Relaxed structures from a DFT study of interstitial H near the interface of amorphous Al2O3 on amorphous SiO2

They can include metastable forms and reference structures, such as a clean host or a free molecule. Learned potentials proposed many of the starting structures, and made any amorphous part.

A periodic cell (Al52HO148Si35, charge +1), relaxed in r2SCAN:
236
Lattice="11 0 0 0 11 0 0 0 24.3453" pbc="T T T"
Al 5.35 0.999 0.144
Al 2.406 8.408 0.071
Al 2.496 2.91 0.152
O 2.876 6.341 0.209
Si 7.116 7.416 0.255
O 1.04 1.947 0.351
Si 8.884 5.148 0.421
O 4.208 8.701 0.366
O 4.076 2.167 0.512
Al 5.978 4.817 0.599
O 2.398 10.284 0.602
Al 0.891 0.206 0.753
Al 10.509 2.804 0.841
O 7.634 4.348 1.139
O 9.429 1.527 1.158
O 6.056 6.544 1.179
Al 9.821 7.772 1.27
O 8.069 8.312 1.261
O 9.553 6.035 1.638
Al 3.85 9.996 1.64
O 5.139 0.192 1.743
O 1.856 7.992 1.705
O 2.625 3.701 1.772
Al 2.375 6.308 1.95
O 5.422 4.112 2.089
Al 4.158 2.95 2.198
O 10.909 3.538 2.39
O 0.618 10.856 2.494
Al 8.505 1.267 2.563
O 10.504 8.541 2.623
Al 7.387 9.099 2.85
O 7.49 10.839 2.785
Al 5.422 6.78 2.928
O 5.769 8.476 2.941
Al 1.253 9.184 2.893
Al 7.121 4.111 3.012
Al 10.312 5.141 2.998
O 1.175 5.528 2.956
O 7.081 2.274 3.094
Al 1.503 3.676 3.208
O 3.679 6.43 3.191
O 3.059 9.865 3.196
Al 5.924 0.866 3.273
O 4.415 1.987 3.641
O 8.753 4.382 3.685
Al 0.319 0.863 3.918
O 1.654 1.986 3.891
O 6.365 5.618 3.931
O 9.602 1.359 3.956
O 8.364 8.376 4.094
O 10.153 6.267 4.327
O 2.76 4.06 4.436
Al 10.185 7.994 4.35
O 0.975 8.536 4.525
Al 3.861 10.271 4.704
O 5.546 10.822 4.683
Al 3.026 5.746 4.791
Al 3.154 2.329 4.999
Al 9.409 2.371 5.403
O 10.873 3.325 5.398
Al 9.125 5.187 5.352
O 0.243 10.886 5.449
O 2.99 0.525 5.608
O 3.555 8.787 5.631
O 4.407 5.696 5.824
Al 6.219 5.935 5.771
Al 7.877 8.212 5.812
O 8 6.386 6.021
Al 1.866 8.315 5.982
O 8.37 3.642 6.057
O 1.989 6.573 6.128
O 7.968 10.037 6.113
Al 6.496 0.027 6.233
O 6.096 7.724 6.165
O 9.832 8.346 6.186
Al 9.689 10.423 6.441
Al 1.587 0.141 6.589
O 6.549 1.668 6.605
O 9.497 1.233 6.732
O 3.53 2.952 6.692
O 10.296 5.474 6.729
Al 4.72 8.509 6.91
Al 10.986 3.923 7.021
O 6.103 4.593 7.036
Al 7.112 3.162 7.16
Al 4.34 4.542 7.273
O 5.589 9.989 7.264
O 1.676 9.505 7.356
Al 9.81 6.905 7.616
O 1.264 1.449 7.703
O 1.553 4.226 7.683
Al 1.842 5.939 7.85
Al 2.517 2.796 8.25
O 10.116 10.478 8.186
Al 10.503 1.309 8.333
O 3.549 5.877 8.336
O 10.131 3.106 8.373
O 0.461 6.968 8.455
O 8.752 8.115 8.517
O 3.986 8.747 8.541
O 8.715 5.691 8.759
O 7.363 3.285 8.965
O 4.248 3.616 8.985
Al 2.415 9.381 9.018
Al 5.7 9.611 9.005
Al 8.926 9.708 9.227
Al 8.983 4.041 9.345
O 7.315 10.394 9.322
Al 7.736 6.993 9.41
O 6.214 7.917 9.629
O 5.047 0.124 9.719
Al 5.831 3.645 9.837
O 1.921 2.721 9.939
O 2.417 10.854 9.974
Al 3.717 5.329 10.125
O 10.823 1.03 10.181
O 1.752 5.45 10.165
Al 0.675 6.877 10.23
O 1.887 8.209 10.316
O 5.618 5.286 10.402
Al 6.662 0.648 10.514
Al 1.569 1.234 10.813
O 9.508 9.864 10.842
O 8.284 1.23 10.935
O 9.779 4.15 10.898
O 5.907 2.406 11.117
O 7.778 6.745 11.146
O 3.997 6.861 11.129
Al 4.015 10.825 11.105
Si 9.64 0.412 11.208
Al 5.852 6.965 11.222
O 10.324 7.248 11.19
Al 1.508 3.953 11.265
Si 2.929 7.981 11.622
O 3.312 4.146 11.69
O 3.687 9.322 11.885
O 5.813 10.908 11.945
O 3.085 0.984 12.066
Si 9.056 7.072 12.146
O 0.935 2.364 12.197
O 7.584 3.986 12.251
Si 9.168 4.29 12.392
Si 6.43 2.96 12.607
O 0.895 4.953 12.598
O 10.174 0.618 12.724
O 2.002 7.381 12.787
O 6.011 7.761 12.793
O 9.257 5.752 13.06
O 8.589 8.249 13.155
Si 10.774 2.01 13.309
O 5.303 3.861 13.347
Si 3.697 4.016 13.282
O 9.725 3.202 13.421
Si 6.091 0.241 13.502
O 6.854 1.688 13.523
Si 1.648 5.978 13.549
Si 3.241 1.1 13.695
Si 7.087 8.415 13.782
O 3.104 2.681 14.017
O 3.063 5.3 14.055
O 6.89 10.01 14.14
O 4.65 0.492 14.192
O 2.125 0.196 14.432
O 0.679 6.402 14.767
O 0.152 1.753 14.858
O 7.046 7.707 15.255
Si 1.067 0.642 15.568
O 0.235 10.39 16.137
Si 0.007 6.543 16.189
O 9.834 5.434 16.497
O 10.328 7.99 16.455
O 1.851 1.3 16.796
Si 6.832 7.871 16.827
Si 10.69 9.363 17.238
O 1.134 6.309 17.312
O 5.401 7.271 17.264
O 7.061 9.433 17.29
O 8.165 1.189 17.575
O 1.746 3.752 17.636
O 7.815 6.782 17.593
Si 8.78 5.519 17.694
O 3.203 8.339 17.925
O 8.225 4.04 18.029
O 9.42 9.938 18.044
Si 1.901 2.219 18.093
Si 7.951 10.594 18.052
Si 1.877 5.235 18.233
O 3.417 5.703 18.311
Si 4.213 7.13 18.32
O 0.698 8.983 18.436
Si 8.015 2.489 18.593
O 3.326 1.994 18.83
Si 2.195 8.996 18.999
O 9.716 6.272 19.059
H 9.489 7.217 19.076
O 0.768 1.752 19.179
O 6.524 2.283 19.21
O 2.603 10.509 19.281
O 7.287 10.77 19.529
O 1.056 5.191 19.661
O 9.065 2.357 19.834
Si 3.337 0.787 19.916
O 4.713 7.291 19.865
Si 6.335 0.946 20.145
O 4.837 0.389 20.216
O 2.308 8.085 20.338
Si 10.724 5.692 20.389
Si 0.822 1.454 20.79
O 9.62 4.668 20.908
Si 3.648 7.527 21.084
O 2.399 1.259 21.176
Si 9.577 3.091 21.199
O 10.944 0.201 21.27
O 0.118 2.711 21.527
O 0.003 6.748 21.507
O 6.652 1.343 21.642
O 3.355 6.188 21.921
O 10.017 8.987 22.023
O 4.284 8.643 22.055
O 8.607 2.783 22.434
Si 10.125 10.524 22.513
O 8.661 0.169 22.722
Si 0.049 7.904 22.656
Si 7.723 1.476 22.831
O 1.57 8.341 22.924
O 2.48 4.069 23.252
Si 3.423 5.363 23.316
Si 5.056 9.154 23.354
O 5.139 10.726 23.362
O 6.466 8.355 23.493
O 4.957 4.911 23.598
O 8.011 6.241 23.882
O 10.871 10.514 23.921
O 10.474 7.458 24.081
O 6.882 1.722 24.177
O 9.99 4.173 24.205

A periodic cell (Al52HO148Si35, charge -1), relaxed in r2SCAN:
236
Lattice="11 0 0 0 11 0 0 0 24.3453" pbc="T T T"
Al 2.428 8.361 0.036
Al 5.37 0.981 0.121
Al 2.505 2.866 0.145
O 2.935 6.301 0.219
Si 7.136 7.385 0.254
O 1.048 1.904 0.365
Si 8.933 5.143 0.424
O 4.223 8.679 0.383
O 4.076 2.118 0.523
Al 6.052 4.768 0.615
O 2.401 10.268 0.596
Al 0.889 0.166 0.766
Al 10.53 2.788 0.839
O 9.445 1.53 1.181
O 7.699 4.324 1.179
O 6.079 6.509 1.187
Al 9.872 7.764 1.217
O 8.101 8.281 1.254
Al 3.855 9.996 1.604
O 5.162 0.174 1.74
O 9.571 6.033 1.661
O 1.874 7.963 1.689
O 2.645 3.665 1.78
Al 2.406 6.287 1.934
O 5.47 4.067 2.106
Al 4.186 2.923 2.177
O 10.938 3.531 2.395
O 0.651 10.839 2.52
Al 8.519 1.248 2.567
O 10.53 8.519 2.602
Al 7.423 9.074 2.822
O 7.511 10.817 2.783
Al 5.443 6.754 2.915
Al 1.279 9.159 2.871
Al 7.155 4.087 3.02
Al 10.34 5.133 3.001
O 1.214 5.52 2.978
O 5.817 8.44 2.966
O 7.107 2.248 3.131
Al 1.529 3.665 3.208
O 3.7 6.417 3.188
O 3.089 9.84 3.178
Al 5.94 0.842 3.26
O 4.425 1.968 3.635
O 8.784 4.358 3.708
Al 0.333 0.851 3.918
O 1.659 1.982 3.921
O 6.386 5.6 3.933
O 9.621 1.351 3.959
O 8.397 8.387 4.09
O 10.175 6.264 4.329
Al 10.203 7.992 4.329
O 2.777 4.053 4.447
O 0.99 8.534 4.516
Al 3.872 10.256 4.688
O 5.555 10.811 4.677
Al 3.014 5.749 4.781
Al 3.176 2.322 4.991
Al 9.412 2.405 5.372
O 10.867 3.372 5.379
Al 9.141 5.194 5.352
O 0.251 10.882 5.45
O 3.008 0.513 5.603
O 3.558 8.783 5.632
O 4.405 5.718 5.809
Al 6.224 5.945 5.753
Al 7.887 8.222 5.798
O 8.006 6.398 5.998
Al 1.867 8.314 5.983
O 8.37 3.655 6.063
O 1.984 6.577 6.148
O 7.973 10.049 6.104
Al 6.497 0.029 6.22
O 6.107 7.731 6.175
O 9.841 8.353 6.18
Al 9.693 10.444 6.423
Al 1.597 0.146 6.578
O 6.544 1.669 6.599
O 9.505 1.259 6.703
O 3.554 2.949 6.682
O 10.293 5.496 6.742
Al 4.723 8.509 6.914
Al 0.004 3.952 7.002
O 6.099 4.603 7.011
Al 7.099 3.17 7.141
Al 4.337 4.567 7.255
O 1.671 9.515 7.349
O 5.588 9.997 7.253
O 1.577 4.246 7.649
Al 9.801 6.942 7.604
O 1.264 1.472 7.669
Al 1.838 5.958 7.9
Al 2.53 2.811 8.221
O 10.103 10.507 8.168
Al 10.502 1.34 8.301
O 10.136 3.14 8.346
O 3.568 5.915 8.32
O 0.437 7.005 8.457
O 8.732 8.157 8.499
O 3.974 8.781 8.534
O 8.671 5.737 8.719
O 7.358 3.31 8.94
O 4.259 3.651 8.96
Al 2.404 9.411 9.013
Al 5.679 9.652 8.999
Al 8.908 9.749 9.211
Al 8.97 4.088 9.287
O 7.296 10.435 9.314
Al 7.709 7.039 9.39
O 6.19 7.963 9.611
O 5.026 0.17 9.696
Al 5.836 3.69 9.819
O 1.929 2.759 9.896
O 2.397 10.899 9.94
O 10.808 1.075 10.139
Al 3.732 5.371 10.107
O 1.743 5.496 10.08
Al 0.651 6.92 10.238
O 1.874 8.241 10.304
O 5.621 5.337 10.371
Al 6.64 0.693 10.505
Al 1.552 1.285 10.785
O 9.741 4.242 10.837
O 9.497 9.915 10.819
O 8.267 1.273 10.912
O 5.88 2.441 11.086
O 7.761 6.812 11.123
O 3.986 6.897 11.115
Al 3.994 10.882 11.092
Si 9.63 0.463 11.18
Al 1.505 4.013 11.217
Al 5.844 7.017 11.223
O 10.297 7.321 11.178
O 3.305 4.2 11.639
Si 2.92 8.02 11.615
O 3.687 9.361 11.837
O 5.776 10.965 11.928
O 3.022 1.013 12.045
O 0.901 2.466 12.109
Si 9.028 7.148 12.142
O 7.527 4.047 12.167
Si 9.108 4.365 12.322
O 0.89 5.054 12.516
Si 6.399 3.006 12.58
O 10.198 0.688 12.674
O 1.987 7.443 12.776
O 5.991 7.799 12.791
O 9.216 5.806 13.019
O 8.548 8.312 13.145
Si 10.752 2.114 13.234
Si 3.671 4.069 13.246
O 9.644 3.247 13.312
O 5.276 3.915 13.307
Si 6.041 0.287 13.496
O 6.811 1.736 13.497
Si 1.614 6.037 13.548
Si 3.166 1.142 13.689
Si 7.05 8.449 13.819
O 3.069 2.736 13.957
O 3.045 5.353 14.001
O 6.835 10.056 14.122
O 4.589 0.539 14.157
O 2.034 0.266 14.409
O 0.179 1.96 14.753
O 0.661 6.423 14.76
O 7.011 7.746 15.267
Si 0.885 0.707 15.488
O 10.817 10.546 15.771
Si 0.047 6.532 16.246
O 9.805 5.494 16.437
O 10.521 8.035 16.507
O 1.579 1.319 16.771
Si 6.849 7.838 16.879
Si 10.808 9.536 17.071
O 1.214 6.113 17.259
O 5.353 7.387 17.273
O 7.202 9.391 17.317
O 7.741 6.661 17.548
O 8.236 1.15 17.606
O 1.224 9.741 17.738
O 1.916 3.621 17.824
Si 8.848 5.511 17.754
O 8.251 3.976 17.961
O 3.087 8.238 18.049
O 9.586 9.961 18.067
Si 8.091 10.546 18.095
Si 1.868 2.051 18.151
Si 1.947 5.153 18.32
O 3.489 5.649 18.368
Si 4.198 7.136 18.373
Si 8.052 2.474 18.593
O 3.288 1.543 18.722
O 9.748 6.076 18.984
Si 1.894 8.841 19.053
O 6.552 2.213 19.205
O 0.761 1.64 19.282
H 0.523 8.297 19.314
O 7.377 10.725 19.559
O 1.09 5.154 19.711
O 2.498 10.193 19.82
O 9.078 2.366 19.868
O 4.849 7.256 19.879
Si 3.314 0.531 19.998
Si 6.358 0.871 20.128
O 4.876 0.269 20.228
Si 10.668 5.705 20.268
O 2.371 7.796 20.378
Si 0.886 1.407 20.894
O 9.676 4.67 21.027
Si 3.738 7.435 21.06
O 2.487 1.31 21.221
Si 9.614 3.101 21.222
O 10.968 6.74 21.44
O 0.074 0.152 21.499
O 6.664 1.292 21.639
O 0.13 2.653 21.597
O 3.568 6.101 21.964
O 4.289 8.581 22.088
O 9.962 8.956 22.118
O 8.619 2.777 22.457
Si 0.026 7.825 22.604
Si 10.128 10.47 22.623
O 8.681 0.169 22.787
Si 7.735 1.472 22.814
O 1.522 8.315 22.951
O 2.485 4.044 23.279
Si 3.486 5.296 23.332
Si 5.066 9.116 23.347
O 5.141 10.689 23.381
O 6.487 8.339 23.517
O 4.981 4.761 23.673
O 7.999 6.187 23.894
O 10.47 7.313 24.044
O 10.771 10.39 24.099
O 6.888 1.725 24.173
O 10.037 4.165 24.226

A periodic cell (Al52HO148Si35, charge -1), relaxed in r2SCAN:
236
Lattice="11 0 0 0 11 0 0 0 24.3453" pbc="T T T"
Al 2.39 8.348 0.015
Al 5.342 0.939 0.096
Al 2.511 2.875 0.103
O 2.891 6.299 0.189
Si 7.123 7.41 0.221
O 1.053 1.919 0.343
O 4.186 8.656 0.278
Si 8.917 5.155 0.393
O 4.084 2.124 0.487
Al 6.024 4.801 0.569
O 2.384 10.25 0.59
Al 0.886 0.179 0.74
Al 10.528 2.793 0.815
O 7.674 4.336 1.13
O 9.463 1.517 1.17
O 6.072 6.531 1.161
Al 9.858 7.774 1.188
O 8.088 8.302 1.226
O 9.559 6.047 1.629
Al 3.85 9.946 1.573
O 5.138 0.141 1.714
O 2.643 3.672 1.742
O 1.873 7.96 1.678
Al 2.397 6.28 1.912
Al 4.183 2.926 2.145
O 5.451 4.089 2.061
O 10.926 3.529 2.379
Al 8.513 1.252 2.547
O 0.637 10.844 2.499
O 10.522 8.519 2.578
Al 7.412 9.078 2.804
Al 1.272 9.166 2.85
O 7.5 10.82 2.767
O 1.201 5.517 2.944
Al 5.44 6.758 2.893
O 5.798 8.45 2.93
Al 7.142 4.092 2.981
Al 10.328 5.138 2.969
O 7.091 2.253 3.09
Al 5.928 0.837 3.227
Al 1.526 3.665 3.172
O 3.697 6.417 3.166
O 3.085 9.829 3.157
O 4.417 1.968 3.603
O 8.768 4.373 3.674
Al 0.326 0.855 3.906
O 1.654 1.985 3.892
O 6.369 5.599 3.915
O 9.605 1.345 3.955
O 8.385 8.38 4.072
O 10.174 6.259 4.309
Al 10.198 7.988 4.308
O 2.777 4.055 4.412
O 0.98 8.544 4.499
Al 3.868 10.265 4.664
O 5.553 10.822 4.665
Al 3.032 5.743 4.757
Al 3.163 2.326 4.973
Al 9.138 5.185 5.331
Al 9.415 2.374 5.389
O 10.873 3.329 5.399
O 0.254 10.89 5.449
O 3 0.517 5.584
O 3.559 8.791 5.613
Al 6.22 5.934 5.745
O 4.401 5.705 5.815
Al 7.889 8.211 5.786
O 8.374 3.644 6.045
O 8.002 6.383 5.989
Al 1.868 8.326 5.961
O 1.992 6.582 6.102
O 7.976 10.039 6.097
Al 6.501 0.03 6.213
O 6.103 7.726 6.152
O 9.841 8.341 6.168
Al 9.697 10.431 6.429
Al 1.602 0.148 6.582
O 6.559 1.665 6.615
O 9.502 1.239 6.724
O 3.521 2.955 6.671
O 10.301 5.483 6.72
Al 4.725 8.515 6.894
Al 10.986 3.929 7.016
O 6.101 4.593 7.012
Al 7.12 3.17 7.152
O 5.593 9.994 7.248
Al 4.337 4.541 7.261
O 1.686 9.51 7.35
Al 9.822 6.92 7.605
O 1.274 1.456 7.697
O 1.553 4.237 7.679
Al 1.845 5.95 7.817
O 10.119 10.484 8.174
Al 10.514 1.316 8.328
Al 2.525 2.81 8.259
O 3.537 5.874 8.34
O 10.13 3.113 8.364
O 0.479 6.981 8.439
O 8.753 8.129 8.5
O 3.983 8.752 8.523
O 8.725 5.705 8.744
O 4.258 3.601 8.948
O 7.372 3.32 8.953
Al 2.418 9.388 9.03
Al 5.695 9.622 8.992
Al 8.923 9.724 9.215
Al 9 4.059 9.348
O 7.309 10.408 9.308
Al 7.737 7.004 9.394
O 6.213 7.929 9.6
O 5.032 0.121 9.71
Al 5.827 3.676 9.812
O 1.924 2.75 9.948
O 2.412 10.87 9.975
O 10.831 1.053 10.17
Al 3.692 5.359 10.154
O 1.741 5.465 10.197
Al 0.683 6.891 10.223
O 1.885 8.222 10.336
O 5.593 5.316 10.374
Al 6.652 0.67 10.496
Al 1.578 1.264 10.826
O 9.517 9.891 10.819
O 8.285 1.245 10.898
O 9.843 4.18 10.883
O 5.91 2.432 11.079
O 7.766 6.739 11.122
O 10.299 7.259 11.123
Al 4.014 10.84 11.124
Si 9.644 0.437 11.195
O 3.984 6.889 11.153
Al 5.846 6.998 11.211
Al 1.5 3.988 11.321
O 3.324 4.175 11.678
Si 2.902 7.993 11.68
O 3.66 9.343 11.905
O 5.794 10.958 11.929
O 3.077 1.002 12.075
O 7.62 4.005 12.147
Si 9.053 7.092 12.111
O 0.931 2.388 12.202
Si 9.198 4.315 12.371
Si 6.454 3.008 12.56
O 10.173 0.643 12.707
O 0.93 4.974 12.693
O 6.035 7.854 12.734
O 1.968 7.397 12.84
O 9.269 5.78 13.027
O 8.612 8.308 13.062
Si 10.775 2.025 13.327
O 5.347 3.932 13.287
Si 3.737 4.077 13.274
O 9.712 3.211 13.397
Si 6.107 0.3 13.484
O 6.873 1.744 13.476
Si 3.25 1.148 13.713
Si 1.661 6 13.687
Si 7.126 8.486 13.737
O 3.151 2.737 13.991
O 3.145 5.367 14.037
O 6.955 10.09 14.065
O 4.673 0.543 14.18
O 2.144 0.271 14.472
O 0.152 1.773 14.86
O 0.804 6.349 14.992
O 7.121 7.796 15.18
Si 1.069 0.683 15.627
O 0.246 10.415 16.133
Si 0.076 6.545 16.439
O 10.403 8.036 16.499
O 9.835 5.502 16.619
O 1.824 1.357 16.848
Si 6.869 7.969 16.765
O 5.351 7.598 17.073
O 7.145 9.546 17.188
Si 10.698 9.412 17.287
O 7.69 6.78 17.477
O 8.135 1.297 17.613
O 1.854 3.802 17.691
O 3.441 5.829 17.684
O 1.085 6.395 17.657
Si 8.759 5.629 17.836
O 3.177 8.499 17.904
O 8.131 4.103 18.025
O 9.449 10.089 18.038
Si 7.965 10.687 18.04
Si 4.157 7.191 18.058
Si 1.908 2.291 18.158
Si 1.976 5.245 18.502
O 0.693 9.144 18.507
Si 7.977 2.603 18.636
O 3.33 1.958 18.872
Si 2.185 9.028 19.043
O 0.78 1.762 19.237
O 9.419 6.266 19.174
O 6.494 2.332 19.277
O 2.598 10.495 19.516
O 7.247 10.802 19.505
O 0.576 4.869 19.557
O 4.651 7.179 19.657
H 2.761 5.241 19.759
O 9.014 2.452 19.903
Si 3.32 0.822 20.018
Si 6.328 0.977 20.168
O 4.828 0.448 20.331
Si 10.437 5.672 20.3
O 2.306 8.023 20.316
Si 0.808 1.53 20.851
Si 3.688 7.438 20.931
O 9.421 4.744 21.194
O 2.391 1.368 21.267
Si 9.531 3.164 21.282
O 10.976 0.251 21.387
O 0.008 6.699 21.408
O 0.076 2.763 21.585
O 6.692 1.316 21.68
O 3.453 6.185 21.922
O 4.371 8.569 21.91
O 10.038 8.968 22.01
Si 0.045 7.813 22.548
Si 10.138 10.479 22.542
O 8.655 2.696 22.563
O 8.65 0.067 22.784
Si 7.753 1.401 22.87
O 1.55 8.295 22.892
O 2.504 4.047 23.228
Si 5.037 9.104 23.245
Si 3.454 5.335 23.277
O 5.075 10.681 23.319
O 6.468 8.356 23.479
O 4.975 4.857 23.601
O 7.998 6.216 23.867
O 10.471 7.373 24.008
O 10.828 10.428 23.995
O 6.901 1.615 24.229
O 10.042 4.186 24.221

A periodic cell (Al52HO148Si35, charge -1), relaxed in r2SCAN:
236
Lattice="11 0 0 0 11 0 0 0 24.3453" pbc="T T T"
Al 2.38 8.415 0.049
Al 5.362 1.009 0.126
Al 2.484 2.902 0.129
O 2.864 6.357 0.205
Si 7.098 7.422 0.235
O 1.028 1.946 0.361
Si 8.886 5.17 0.416
O 4.179 8.724 0.376
O 4.066 2.158 0.489
Al 5.978 4.818 0.573
O 2.358 10.311 0.594
Al 0.839 0.207 0.748
Al 10.504 2.809 0.841
O 7.634 4.354 1.13
O 9.439 1.531 1.186
O 6.047 6.545 1.176
Al 9.825 7.77 1.242
O 8.061 8.321 1.238
Al 3.807 10.038 1.605
O 5.124 0.203 1.741
O 9.505 6.051 1.67
O 1.852 8.004 1.701
O 2.621 3.675 1.77
Al 2.367 6.324 1.936
O 5.421 4.099 2.063
Al 4.161 2.934 2.165
O 10.902 3.527 2.407
O 0.602 10.845 2.504
Al 8.495 1.26 2.566
O 10.501 8.522 2.619
Al 7.396 9.084 2.84
O 7.483 10.828 2.79
O 1.17 5.526 2.932
Al 5.413 6.767 2.915
Al 1.244 9.178 2.889
Al 7.122 4.106 2.985
Al 10.305 5.138 2.986
O 5.79 8.451 2.981
O 7.074 2.267 3.101
Al 1.5 3.67 3.195
O 3.667 6.424 3.191
O 3.057 9.864 3.183
Al 5.915 0.858 3.264
O 4.408 1.989 3.629
O 8.747 4.375 3.684
Al 0.31 0.852 3.917
O 1.645 1.973 3.893
O 6.357 5.601 3.91
O 9.592 1.341 3.968
O 8.377 8.37 4.091
O 10.172 6.245 4.336
Al 10.19 7.974 4.344
O 2.73 4.054 4.447
O 0.982 8.512 4.526
Al 3.861 10.243 4.691
O 5.537 10.817 4.681
Al 3.01 5.737 4.797
Al 3.148 2.313 4.978
Al 9.131 5.168 5.348
Al 9.415 2.358 5.407
O 10.87 3.322 5.391
O 0.238 10.863 5.446
O 2.986 0.498 5.594
O 3.554 8.764 5.628
Al 6.221 5.918 5.742
O 4.412 5.672 5.797
Al 7.879 8.191 5.805
O 7.994 6.367 5.987
Al 1.865 8.28 5.992
O 8.376 3.624 6.053
O 7.965 10.018 6.111
Al 6.491 0.003 6.227
O 1.996 6.55 6.175
O 6.098 7.703 6.174
O 9.831 8.327 6.191
Al 9.686 10.405 6.442
Al 1.59 0.104 6.579
O 6.555 1.643 6.602
O 9.499 1.217 6.733
O 3.561 2.918 6.666
O 10.285 5.465 6.742
Al 4.717 8.484 6.913
Al 0.016 3.928 7.003
O 6.115 4.573 7
Al 7.114 3.142 7.141
Al 4.357 4.526 7.249
O 5.586 9.967 7.263
O 1.675 9.475 7.361
O 1.596 4.205 7.643
Al 9.819 6.899 7.64
O 1.273 1.427 7.672
Al 1.874 5.908 7.951
Al 2.542 2.76 8.206
O 10.119 10.463 8.183
Al 10.518 1.3 8.322
O 10.159 3.104 8.349
O 3.622 5.879 8.312
O 0.453 6.949 8.49
O 8.743 8.112 8.525
O 3.983 8.724 8.539
O 8.691 5.696 8.747
O 7.387 3.273 8.936
O 4.295 3.606 8.949
Al 2.411 9.338 9.035
Al 5.698 9.6 9.011
Al 8.932 9.704 9.237
Al 8.998 4.044 9.305
O 7.318 10.39 9.317
Al 7.723 6.994 9.427
O 5.043 0.112 9.712
O 6.207 7.927 9.662
Al 5.867 3.641 9.819
O 1.963 2.672 9.887
O 1.81 5.428 10.017
O 2.413 10.819 9.966
Al 3.789 5.325 10.098
O 10.835 1.03 10.16
Al 0.681 6.827 10.278
O 1.905 8.157 10.343
O 5.67 5.292 10.377
Al 6.668 0.639 10.513
Al 1.585 1.211 10.807
O 9.807 4.177 10.839
O 9.522 9.87 10.845
O 8.297 1.218 10.933
O 5.932 2.385 11.078
Al 4.027 10.806 11.114
Si 9.663 0.419 11.21
Al 1.57 3.93 11.177
O 4.016 6.821 11.165
O 7.786 6.766 11.162
O 10.318 7.274 11.187
Al 5.878 6.971 11.284
O 3.368 4.102 11.598
Si 2.947 7.95 11.661
O 3.736 9.283 11.857
O 5.807 10.91 11.937
O 3.048 0.921 12.073
O 0.968 2.405 12.136
O 7.619 3.961 12.167
Si 9.066 7.09 12.171
Si 9.195 4.297 12.337
O 0.962 5.051 12.387
Si 6.473 2.939 12.568
O 10.246 0.641 12.701
O 2.022 7.399 12.848
O 6.045 7.724 12.872
O 9.278 5.741 13.027
Si 3.748 3.977 13.203
O 8.599 8.238 13.197
Si 10.835 2.045 13.288
O 9.753 3.207 13.348
O 5.351 3.856 13.277
Si 6.09 0.232 13.503
O 6.864 1.676 13.497
Si 1.686 5.928 13.515
Si 3.211 1.06 13.717
O 3.145 2.663 13.948
O 3.138 5.277 13.926
Si 7.111 8.405 13.883
O 6.91 10.022 14.12
O 4.641 0.466 14.176
O 2.09 0.192 14.465
O 0.254 1.867 14.813
O 0.735 5.992 14.767
O 7.075 7.805 15.378
Si 0.987 0.647 15.6
O 0.188 8.147 16.07
O 10.97 10.566 16.108
Si 0.175 6.573 16.161
O 9.77 5.782 16.474
O 1.835 1.272 16.809
H 9.202 8.621 16.824
Si 6.908 7.997 16.986
Si 10.478 9.324 17.128
O 1.189 6.159 17.334
O 5.395 7.474 17.314
O 7.112 9.573 17.44
O 8.05 1.369 17.614
O 1.796 3.688 17.738
Si 8.87 5.692 17.817
O 7.738 6.833 17.762
O 3.066 8.255 17.897
O 8.24 4.162 17.99
Si 1.884 2.146 18.141
O 9.555 10.343 18.201
Si 8.036 10.766 18.165
Si 1.941 5.182 18.319
O 3.496 5.676 18.33
Si 4.189 7.167 18.31
O 0.56 9.02 18.393
Si 7.977 2.671 18.618
O 3.309 1.908 18.869
Si 2.039 8.954 18.932
O 9.817 6.134 19.064
O 0.746 1.664 19.214
O 6.496 2.461 19.312
O 2.637 10.417 19.261
O 7.33 10.96 19.64
O 1.174 5.192 19.768
Si 3.325 0.69 19.934
O 9.04 2.508 19.868
O 4.648 7.371 19.876
Si 6.314 1.09 20.194
O 4.85 0.426 20.275
Si 10.737 5.731 20.324
O 2.206 8.093 20.326
Si 0.784 1.333 20.81
O 9.783 4.707 21.136
Si 3.552 7.572 21.054
O 2.364 1.123 21.201
Si 9.616 3.136 21.248
O 10.917 0.077 21.32
O 0.041 6.812 21.455
O 0.102 2.575 21.587
O 6.568 1.489 21.725
O 3.322 6.23 21.928
O 4.176 8.672 22.082
O 9.86 8.936 22.177
O 8.633 2.813 22.498
Si 10.998 7.872 22.642
Si 10.037 10.489 22.554
O 8.594 0.195 22.73
Si 7.706 1.536 22.849
O 1.49 8.409 22.948
O 2.467 4.083 23.259
Si 3.401 5.385 23.294
Si 5.014 9.156 23.337
O 5.144 10.723 23.375
O 6.415 8.337 23.48
O 4.935 4.928 23.594
O 7.99 6.243 23.878
O 10.758 10.508 23.991
O 10.501 7.342 24.093
O 6.897 1.743 24.239
O 10.015 4.201 24.248
